Relaxed structures: Au3Al on amorphous SiO2

The learned potential PET-MAD made the oxide and the electrode by melting and quenching. DFT then relaxed the atoms toward forces of 0.1 eV/Å.

A periodic stack of oxide and electrode (Al18Au54O68Si34), relaxed in r2SCAN:
174
Lattice="10.5 0 0 0 10.5 0 0 0 25.311" pbc="T T T"
Si 6.412 5.108 0.294
Si 3.667 6.239 0.434
O 8.799 2.895 0.482
O 2.81 4.896 0.803
Si 3.863 0.535 0.921
O 5.179 5.937 0.87
Si 0.166 7.395 0.914
O 5.206 10.089 0.892
O 0.454 5.807 1.027
O 9.049 7.562 0.965
O 7.795 10.272 0.961
O 0.747 3.13 1.276
O 3.224 7.53 1.28
O 2.582 10.114 1.26
O 7.594 5.27 1.398
Si 1.398 4.611 1.542
Si 9.754 2.641 1.763
Si 8.223 6.625 1.996
Si 2.473 8.721 2.047
O 3.968 1.685 2.068
O 0.914 8.254 2.095
O 9.62 1.078 2.283
Si 8.126 0.387 2.415
O 7.172 1.661 2.669
O 7.034 7.478 2.675
O 9.279 3.618 2.958
O 9.365 6.343 3.098
O 1.52 4.651 3.162
O 5.458 3.506 3.412
Si 4.279 2.324 3.539
O 3.23 9.044 3.476
O 7.79 9.805 3.601
O 3.29 6.562 3.944
Si 6.577 2.406 3.974
Si 7.155 8.352 4.03
O 2.896 2.709 4.284
Si 3.988 7.978 4.434
O 5.323 1.424 4.486
Si 1.692 3.767 4.518
Si 9.263 3.622 4.581
O 5.577 8.286 4.583
Si 9.496 6.576 4.681
O 7.839 2.845 4.919
O 0.277 3.055 4.939
O 0.57 7.001 4.976
O 8.29 7.655 5.014
Si 2.117 6.484 5.13
O 9.181 5.094 5.268
O 2.093 4.934 5.601
O 3.052 7.757 5.889
Al 3.386 8.32 7.711
Au 7.983 0.947 7.847
Au 2.872 0.366 7.912
Au 0.165 1.056 7.921
Au 8.541 8.806 7.915
Au 5.712 9.466 7.905
Au 5.311 1.587 7.959
Au 5.889 4.213 8.031
Au 5.583 6.837 7.964
Au 0.853 8.966 8.177
Au 8.662 3.502 8.327
Au 0.552 6.248 8.317
Au 8.234 6.144 8.36
Au 0.931 3.614 8.504
Au 3.247 5.441 8.597
Al 3.392 2.917 8.885
Al 6.639 0.364 10.052
Al 9.838 7.712 10.066
Au 2.526 7.797 10.146
Au 1.58 1.501 10.316
Au 6.55 2.887 10.364
Au 7.073 8.155 10.405
Au 9.13 10.328 10.367
Al 4.838 6.669 10.533
Au 4.642 9.494 10.782
Au 10.034 5.299 11.065
Au 9.426 2.55 11.213
Au 7.173 5.479 11.164
Au 2.462 5.239 11.277
Au 3.9 2.954 11.378
Au 1.031 9.51 11.669
Al 3.133 0.531 12.091
Al 1.181 3.273 12.284
Al 0.956 7.04 12.347
Au 5.678 1.124 12.454
Au 8.982 8.264 12.518
Al 8.412 0.573 12.636
Al 7.455 3.371 12.672
Al 6.358 7.291 12.781
Au 3.884 7.526 12.883
Au 0.234 1.08 13.423
Au 6.823 9.496 13.835
Au 5.106 3.584 13.984
Au 2.408 4.818 14.044
Au 2.771 2.112 14.203
Au 7.199 5.351 14.229
Au 9.828 6.215 14.2
Au 2.406 9.882 14.193
Au 9.725 3.538 14.277
Au 7.357 1.789 14.706
Al 4.705 0.125 14.772
Au 1.787 7.338 14.82
Al 4.687 6.023 14.9
Au 10.139 9.307 15.039
Al 7.974 7.716 15.262
Al 9.579 1.303 15.792
Au 5.533 8.229 15.967
Al 2.545 4.573 16.532
Al 9.274 5.184 16.563
Au 7.803 10.046 16.672
Au 5.619 1.261 16.858
Au 5.022 4.202 16.953
Au 3.506 9.852 17.022
Au 3.074 2.242 17.085
Au 0.344 3.204 17.106
Au 7.741 3.212 17.06
Au 7 6.027 17.073
Au 3.467 6.911 17.137
Au 0.952 0.436 17.172
Al 1.317 8.458 17.197
Au 9.312 7.811 17.441
Au 0.855 5.964 17.637
O 7.318 10.145 19.549
O 9.209 1.521 19.828
O 1.605 1.821 20.014
O 6.467 7.297 19.981
O 4.217 2.545 20.238
O 6.772 2.317 20.259
Si 7.752 1.031 20.388
Si 6.865 8.812 20.423
O 1.217 5.695 20.508
Si 0.076 1.887 20.618
O 5.649 4.769 20.666
Si 5.555 3.159 20.93
Si 2.872 2.125 21.02
O 10.411 3.408 21.236
Si 6.296 6.165 21.205
O 5.816 9.507 21.511
Si 1.136 4.42 21.593
O 8.022 8.633 21.603
O 0.15 0.727 21.724
O 2.944 7.316 21.731
O 2.419 3.465 21.831
O 7.738 5.719 21.832
Si 1.449 6.746 21.774
O 7.747 0.654 22
O 3.219 0.91 22.036
O 0.491 7.999 22.114
O 5.394 6.94 22.326
O 5.404 2.901 22.548
Si 7.151 9.709 22.503
O 1.168 5.501 22.838
Si 4.012 7.571 22.918
Si 0.112 0.526 23.3
Si 3.105 0.107 23.438
O 7.783 2.908 23.37
Si 8.315 5.796 23.351
O 3.844 9.146 23.385
Si 10.192 8.239 23.51
O 8.994 7.208 23.592
O 9.624 9.771 23.629
O 9.402 4.662 23.838
O 1.536 10.465 23.783
O 10.24 1.975 23.918
Si 6.281 2.679 23.89
O 6.83 9.337 24.036
Si 9.124 3.109 24.221
O 3.621 6.636 24.185
O 6.996 5.772 24.269
O 6.281 1.215 24.519
O 3.655 1.017 24.689
O 0.662 7.95 24.788
O 5.912 3.638 25.15
Si 6.526 10.335 25.286

A periodic stack of oxide and electrode (Al18Au54O68Si34), relaxed in r2SCAN:
174
Lattice="10.5 0 0 0 10.5 0 0 0 27.2563" pbc="T T T"
O 6.847 7.496 0.056
O 5.275 5.342 0.324
Si 3.498 8.475 0.439
Si 5.155 3.79 0.767
O 9.343 3.948 0.793
O 6.674 3.244 0.888
Si 0.221 4.82 0.917
Si 5.851 6.684 1.026
O 7.204 9.946 1.109
O 1.562 3.949 1.187
O 4.599 7.667 1.309
O 2.797 9.553 1.398
Si 8.133 3.216 1.606
O 8.549 1.669 1.769
O 2.409 1.619 1.889
O 4.156 3.685 2.05
Si 2.595 3.195 2.179
O 10.497 5.825 2.16
Si 7.998 0.237 2.276
O 6.709 6.251 2.331
Si 2.545 0.148 2.542
O 9.231 9.798 2.692
O 7.881 3.949 3.037
O 1.227 10.223 3.345
O 7.006 0.503 3.518
Si 7.383 5.405 3.543
O 3.76 0.235 3.608
O 2.22 3.547 3.706
Si 10.286 6.323 3.682
O 0.168 7.872 3.743
Si 10.391 9.441 3.752
O 8.719 6.136 4.108
O 4.793 7.486 4.274
O 6.189 5.237 4.654
O 0.841 5.579 4.661
O 0.016 1.911 4.804
Si 2.048 4.556 4.953
Si 6.747 0.393 5.111
Si 4.885 6.07 5.112
Si 3.862 0.459 5.211
O 3.488 5.29 5.204
O 9.913 9.87 5.24
O 6.509 9.292 5.434
O 5.335 1.133 5.46
Si 5.131 8.456 5.566
Si 9.655 0.874 5.79
O 2.586 1.259 5.761
O 8.04 1.038 5.872
O 3.912 9.461 5.877
Si 1.193 2.064 5.988
O 1.614 3.612 6.204
O 5.201 7.029 6.503
O 0.173 1.272 7.046
Au 5.573 4.115 7.999
Au 8.072 5.105 8.3
Al 5.725 6.628 8.317
Au 8.025 7.789 8.42
Au 10.434 6.757 8.782
Au 5.956 1.548 8.882
Au 5.678 9.174 8.866
Au 3.375 0.128 8.952
Au 3.358 7.625 9.214
Au 8.141 10.394 9.211
Au 8.637 2.585 9.279
Au 3.531 2.84 9.305
Au 1.95 5.23 9.697
Au 1.045 9.064 9.774
Al 9.852 4.71 10.159
Au 0.915 2.664 10.259
Au 4.692 5.463 10.437
Al 9.159 8.517 10.703
Al 2.098 0.535 11.02
Au 7.281 4.418 11.098
Au 6.796 7.297 11.09
Al 7.223 1.625 11.243
Au 9.918 0.596 11.269
Au 4.974 0.246 11.467
Al 4.525 8.125 11.589
Al 1.117 7.172 11.683
Al 3.113 3.62 11.8
Au 9.153 6.316 12.11
Au 7.395 9.752 12.365
Au 0.74 4.633 12.503
Au 2.482 9.137 12.589
Au 5.443 3.02 12.676
Au 3.234 6.039 12.794
Au 8.773 3.028 12.876
Al 5.959 5.669 12.89
Al 0.756 2.057 12.959
Au 9.986 8.761 13.183
Au 3.235 1.309 13.321
Al 8.793 0.642 13.91
Au 4.801 7.657 14.367
Au 5.666 10.481 14.531
Au 2.486 3.704 14.558
Au 7.903 5.175 14.693
Au 0.765 0.156 14.785
Au 1.947 7.565 14.858
Au 7.491 8.311 14.851
Au 7.169 2.334 15.134
Au 5.124 4.728 15.155
Au 0.167 5.406 15.164
Al 3.281 9.798 15.225
Au 10.178 2.679 15.261
Al 4.608 2.165 15.463
Au 9.98 8.176 15.965
Al 2.868 5.675 16.199
Al 6.684 6.461 16.538
Au 5.3 8.621 16.938
Al 1.169 1.585 17.038
Au 3.007 3.265 17.332
Au 1.511 9.55 17.37
Au 3.761 0.579 17.462
Al 7.45 1.982 17.562
Au 9.091 5.987 17.575
Au 9.716 3.05 18.04
Au 1.121 5.026 17.997
Au 4.886 5.435 18.023
Au 7.963 8.49 17.999
Au 9.386 0.325 18.076
Au 3.04 7.394 18.114
Al 0.51 7.465 18.297
Au 6.358 0.038 18.638
Au 7.293 4.317 18.607
Au 5.255 2.547 18.746
O 0.111 7.727 20.123
O 0.945 2.349 20.77
O 0.448 5.125 21.04
O 1.723 10.119 21.09
Si 0.661 8.886 21.264
Si 10.411 6.588 21.41
Si 0.299 3.601 21.617
Si 1.575 1.156 21.715
O 9.755 9.527 21.729
O 9.243 3.295 21.812
O 8.914 6.522 21.999
O 2.899 1.88 22.343
O 0.896 7.598 22.289
O 6.662 3.126 22.425
O 8.321 0.923 22.635
O 3.737 7.197 22.582
Si 8.157 2.51 22.697
O 6.545 7.625 22.7
O 0.5 0.947 22.93
Si 9.639 0.066 22.961
O 1.094 3.643 23.044
O 3.512 4.574 23.007
Si 7.83 6.758 23.198
Si 2.643 3.219 23.283
Si 5.079 7.726 23.393
Si 3.481 6.026 23.745
O 7.2 5.397 23.758
Si 6.789 3.867 23.908
O 4.88 9.226 23.937
O 8.161 3.026 24.271
O 8.586 7.462 24.43
O 9.587 9.867 24.39
O 4.834 6.554 24.552
O 2.996 2.774 24.79
O 5.529 3.586 24.839
O 2.238 6.055 24.782
O 4.906 1.006 25.167
Si 9.548 8.49 25.218
Si 4.459 2.518 25.427
O 0.518 7.882 25.389
Si 5.134 9.933 25.367
O 6.659 9.669 25.82
Si 1.439 6.728 26.035
O 4.15 9.302 26.472
O 8.966 8.832 26.686
O 0.505 5.641 26.8
O 4.368 2.846 26.985
O 2.44 7.406 27.105
Si 7.411 8.991 27.081

A periodic stack of oxide and electrode (Al18Au54O68Si34), relaxed in r2SCAN:
174
Lattice="10.5 0 0 0 10.5 0 0 0 28.1266" pbc="T T T"
O 5.189 1.645 0.022
O 8.146 8.529 0.648
Si 9.528 7.688 0.796
O 3.097 0.429 1.024
Si 6.665 9.066 0.966
Si 5.76 1.5 1.524
O 10.496 8.764 1.469
O 6.541 0.084 1.617
O 9.73 6.331 1.689
O 6.15 7.92 1.956
O 6.383 2.943 2.051
O 0.912 0.481 2.186
O 1.883 6.171 2.244
O 4.079 4.54 2.318
Si 2.49 0.824 2.51
O 4.46 1.778 2.585
Si 10.455 9.815 2.672
Si 0.354 5.792 2.751
Si 5 3.34 2.904
O 0.302 4.185 2.954
Si 3.252 5.773 3.038
O 8.992 10.404 3.141
O 2.087 2.273 3.213
O 4.287 6.974 3.335
Si 5.803 7.525 3.455
O 3.054 10.227 3.592
Si 0.749 2.932 3.894
O 0.551 9.095 3.985
O 9.878 2.106 4.173
O 0.007 6.439 4.191
O 6.799 6.45 4.197
O 5.99 8.878 4.335
Si 8.905 0.842 4.494
O 5.209 3.641 4.451
O 2.723 5.351 4.484
O 7.354 1.253 4.862
Si 3.336 10.217 5.195
O 4.471 0.907 5.325
O 1.313 3.347 5.373
Si 0.437 9.504 5.545
O 9.642 10.497 5.698
Si 2.192 4.632 5.809
Si 7.147 6.297 5.804
Si 10.351 6.566 5.792
Si 6.02 1.13 5.856
O 4.067 8.937 5.941
Si 5.704 8.887 5.946
O 1.852 10.256 5.912
Si 5.184 3.89 6.061
O 8.758 6.196 6.089
O 0.15 8.09 6.301
O 6.28 5.045 6.361
O 3.632 4.225 6.534
O 1.048 5.635 6.474
O 6.472 7.6 6.55
O 6.31 10.227 6.64
O 5.84 2.523 6.672
Au 1.166 2.973 9.234
Au 0.825 0.328 9.412
Au 3.42 0.975 9.445
Au 7.672 8.613 9.357
Au 0.867 5.606 9.454
Au 1.429 8.224 9.533
Au 6.396 3.34 9.554
Au 9.038 3.493 9.583
Au 6.146 6.211 9.64
Au 3.495 6.298 9.598
Au 8.678 0.747 9.681
Au 3.751 3.628 9.708
Au 6.044 0.641 9.773
Au 4.151 8.927 9.759
Au 8.805 6.192 9.892
Al 9.801 9.056 10.647
Al 5.474 4.566 11.618
Al 1.65 2.986 11.702
Au 6.243 9.048 11.667
Al 1.702 6.433 11.762
Al 8.676 4.509 12.059
Au 1.768 0.594 12.204
Au 4.195 2.035 12.198
Au 9.769 2.211 12.211
Al 7.778 0.533 12.327
Al 3.892 9.768 12.259
Au 4.311 7.16 12.445
Au 9.845 7.194 12.491
Au 7.126 6.375 12.552
Au 3.12 4.64 12.725
Au 6.901 2.854 13.094
Au 9.979 10.006 13.055
Au 1.95 8.463 13.314
Au 0.376 4.578 13.403
Au 5.646 0.309 13.88
Au 7.757 8.738 13.971
Au 5.344 4.936 14.305
Al 4.979 8.379 14.63
Al 4.615 2.51 14.723
Au 9.051 2.949 14.867
Au 3.109 0.29 15.003
Au 0.522 6.756 15.079
Al 0.874 9.555 15.361
Au 2.724 4.069 15.585
Au 6.769 6.768 15.638
Al 7.1 1.605 15.711
Au 0.932 1.833 15.717
Au 9.18 0.136 15.843
Al 7.368 4.347 16.076
Al 0.208 4.393 16.11
Au 2.959 8.087 16.066
Al 8.944 8.094 16.196
Au 6.513 9.739 16.389
Al 4.293 5.962 16.458
Al 3.09 1.8 17.078
Au 5.491 2.874 17.125
Au 9.035 5.876 17.433
Au 1.905 5.959 17.725
Au 0.514 8.403 17.69
Au 7.146 7.792 18.318
Au 9.649 1.337 18.36
Au 2.741 9.869 18.531
Au 7.857 3.55 18.596
Au 5.789 5.384 18.556
Au 4.165 7.557 18.598
Au 3.397 3.886 18.729
Au 0.153 3.984 18.653
Al 8.945 9.481 18.803
Al 5.518 9.67 18.76
Au 1.654 1.754 19.182
Au 4.535 1.383 19.379
Au 7.204 0.926 19.451
O 9.432 8.937 20.586
O 1.902 8.177 21.239
Si 0.451 8.841 21.448
O 7.446 7.358 21.496
O 0.708 10.42 21.627
O 4.7 7.934 21.817
O 3.091 5.93 21.87
Si 8.577 8.412 21.975
O 5.653 5.463 22.14
Si 3.119 7.53 22.105
Si 6.025 7.048 22.258
O 1.356 2.267 22.544
O 10.072 8.042 22.604
O 3.648 3.588 22.764
Si 4.185 5.103 22.752
Si 0.867 0.79 22.959
O 7.858 9.346 23.101
Si 2.215 3.282 23.47
O 2.822 7.808 23.687
O 1.364 4.63 23.826
O 6.328 7.405 23.816
O 10.056 0.703 23.966
O 1.812 0.016 24.076
O 4.212 5.697 24.278
Si 7.156 8.656 24.427
O 2.514 2.561 24.877
Si 3.397 6.942 24.95
Si 0.539 0.036 25.138
O 10.263 6.301 25.138
O 6.12 9.607 25.232
Si 1.014 5.272 25.294
O 8.299 8.078 25.413
O 0.185 9.058 25.654
O 2.223 6.231 25.811
Si 9.804 7.692 25.866
O 4.226 7.907 25.937
Si 1.657 2.532 26.25
O 0.728 1.177 26.286
O 0.857 3.967 26.299
Si 4.99 9.268 26.371
O 3.91 10.468 26.617
O 2.753 2.328 27.41
O 9.925 7.308 27.42
Si 3.701 1.073 27.802
O 5.772 9.033 27.759
